Relaxed crystal structures

Cs2PtAs2 (Cmcm), relaxed in PBE:
{"group": "Cmcm", "cell": {"a": 11.293, "b": 8.608, "c": 7.059}, "sites": [["Cs", "8g", 0.1988, 0.423, 0.25], ["Pt", "4c", 0, 0.0457, 0.25], ["As", "8f", 0, 0.8009, 0.052]]}

Cs2PtAs2 (Cmcm), relaxed in PBE:
{"group": "Cmcm", "cell": {"a": 7.123, "b": 15.13, "c": 6.608}, "sites": [["Cs", "4c", 0, 0.4159, 0.25], ["Cs", "4c", 0, 0.794, 0.25], ["Pt", "4a", 0, 0, 0], ["As", "8g", 0.1714, 0.0979, 0.25]]}

IrAsS (P213), relaxed in PBE:
{"group": "P2_13", "cell": {"a": 5.843}, "sites": [["Ir", "4a", 0.9957, 0.9957, 0.9957], ["As", "4a", 0.6179, 0.6179, 0.6179], ["S", "4a", 0.3868, 0.3868, 0.3868]]}

TiIrAs (F-43m), relaxed in PBE:
{"group": "F-43m", "cell": {"a": 5.939}, "sites": [["Ti", "4a", 0, 0, 0], ["Ir", "4c", 0.25, 0.25, 0.25], ["As", "4b", 0.5, 0.5, 0.5]]}

Cs2PdAs2 (Cmcm), relaxed in PBE:
{"group": "Cmcm", "cell": {"a": 7.167, "b": 15.342, "c": 6.459}, "sites": [["Cs", "4c", 0, 0.4162, 0.25], ["Cs", "4c", 0, 0.7921, 0.25], ["Pd", "4a", 0, 0, 0], ["As", "8g", 0.1692, 0.1, 0.25]]}

IrAsS (Pca21), relaxed in PBE:
{"group": "Pca2_1", "cell": {"a": 5.843, "b": 5.847, "c": 5.839}, "sites": [["Ir", "4a", 0.9971, 0.2555, 0.004], ["As", "4a", 0.6177, 0.867, 0.6205], ["S", "4a", 0.3868, 0.6348, 0.39]]}
